Relaxed structures from a DFT study of these cases:
- P in place of one Cu atom 1.0 Å below the Al-terminated θ-CuAl2(001) surface
- P in place of one Cu atom 3.5 Å below the Al-terminated θ-CuAl2(001) surface

They can include metastable forms, forms that only their symmetry keeps from distorting, and reference structures, such as a clean host or a free molecule. Many lattices were held, and may come from another functional. Learned potentials proposed many of the starting structures, and made any amorphous part.

A slab (48 Al, 19 Cu and 1 P atoms), relaxed in rev-vdW-DF2 with the first 24 atoms held:
68
Lattice="8.5418 0 0 0 8.5418 0 0 0 25.7" pbc="T T F"
Al 2.135 0.783 5.5
Al 5.054 2.135 5.5
Al 7.758 2.135 5.5
Al 2.135 3.488 5.5
Al 6.406 5.054 5.5
Al 0.783 6.406 5.5
Al 3.488 6.406 5.5
Al 6.406 7.758 5.5
Cu 0 0 6.717
Cu 4.271 0 6.717
Cu 0 4.271 6.717
Cu 4.271 4.271 6.717
Al 6.406 0.783 7.934
Al 0.783 2.135 7.934
Al 3.488 2.135 7.934
Al 6.406 3.488 7.934
Al 2.135 5.054 7.934
Al 5.054 6.406 7.934
Al 7.758 6.406 7.934
Al 2.135 7.758 7.934
Cu 0 0 9.15
Cu 4.271 0 9.15
Cu 0 4.271 9.15
Cu 4.271 4.271 9.15
Al 2.131 0.786 10.361
Al 5.058 2.139 10.361
Al 7.781 2.138 10.361
Al 2.132 3.51 10.361
Al 6.409 5.032 10.361
Al 0.761 6.403 10.361
Al 3.484 6.402 10.361
Al 6.41 7.755 10.361
Cu 4.271 -0.001 11.535
Cu 0 -0.001 11.56
Cu 0 4.27 11.583
Cu 4.27 4.27 11.56
Al 6.408 0.794 12.746
Al 3.476 2.136 12.745
Al 5.066 6.403 12.746
Al 2.134 7.746 12.745
Al 0.761 2.139 12.781
Al 6.411 3.509 12.78
Al 2.13 5.032 12.781
Al 7.781 6.4 12.782
Cu 4.271 8.54 13.921
Cu 4.271 4.27 13.998
Cu 0 8.54 13.999
Cu 0 4.269 14.076
Al 2.143 0.73 15.138
Al 5.004 2.125 15.138
Al 3.537 6.412 15.139
Al 6.399 7.806 15.138
Al 7.744 2.142 15.156
Al 2.126 3.47 15.153
Al 6.415 5.065 15.155
Al 0.798 6.395 15.155
Cu 4.271 8.539 16.426
Cu 4.27 4.267 16.516
Cu 0 8.54 16.517
Al 6.384 0.823 17.466
Al 3.444 2.11 17.466
Al 0.808 2.207 17.47
Al 6.477 3.458 17.471
Al 2.063 5.077 17.47
Al 7.731 6.334 17.469
Al 5.095 6.425 17.466
Al 2.158 7.713 17.467
P 8.54 4.27 18.572

A slab (48 Al, 19 Cu and 1 P atoms), relaxed in rev-vdW-DF2 with the first 24 atoms held:
68
Lattice="8.5418 0 0 0 8.5418 0 0 0 25.7" pbc="T T F"
Al 2.135 0.783 5.5
Al 5.054 2.135 5.5
Al 7.758 2.135 5.5
Al 2.135 3.488 5.5
Al 6.406 5.054 5.5
Al 0.783 6.406 5.5
Al 3.488 6.406 5.5
Al 6.406 7.758 5.5
Cu 0 0 6.717
Cu 4.271 0 6.717
Cu 0 4.271 6.717
Cu 4.271 4.271 6.717
Al 6.406 0.783 7.934
Al 0.783 2.135 7.934
Al 3.488 2.135 7.934
Al 6.406 3.488 7.934
Al 2.135 5.054 7.934
Al 5.054 6.406 7.934
Al 7.758 6.406 7.934
Al 2.135 7.758 7.934
Cu 0 0 9.15
Cu 4.271 0 9.15
Cu 0 4.271 9.15
Cu 4.271 4.271 9.15
Al 2.127 0.785 10.361
Al 5.038 2.144 10.355
Al 7.756 2.127 10.361
Al 2.143 3.504 10.355
Al 6.397 5.038 10.355
Al 0.784 6.414 10.362
Al 3.503 6.398 10.355
Al 6.414 7.757 10.362
Cu -0.001 0 11.626
Cu 4.27 0 11.559
Cu 4.269 4.271 11.579
Cu 8.54 4.27 11.558
Al 6.33 0.836 12.711
Al 0.835 2.209 12.71
Al 7.702 6.332 12.708
Al 2.207 7.705 12.708
Al 3.491 2.126 12.783
Al 6.412 3.492 12.784
Al 2.123 5.049 12.783
Al 5.046 6.416 12.784
Cu 4.265 0 14.025
P 8.536 -0.001 14.005
Cu 4.266 4.27 14.016
Cu 8.536 4.27 14.023
Al 5.056 2.126 15.21
Al 2.12 3.474 15.207
Al 6.407 5.065 15.208
Al 3.468 6.413 15.207
Al 2.189 0.793 15.281
Al 7.736 2.197 15.28
Al 0.786 6.344 15.28
Al 6.337 7.745 15.284
Cu 4.26 4.269 16.513
Cu 8.533 4.269 16.577
Cu 4.262 8.539 16.582
Cu 8.53 8.54 16.594
Al 6.401 0.855 17.509
Al 0.842 2.128 17.506
Al 3.494 2.157 17.531
Al 6.374 3.507 17.533
Al 2.147 5.036 17.529
Al 5.029 6.38 17.529
Al 7.681 6.408 17.508
Al 2.119 7.688 17.507
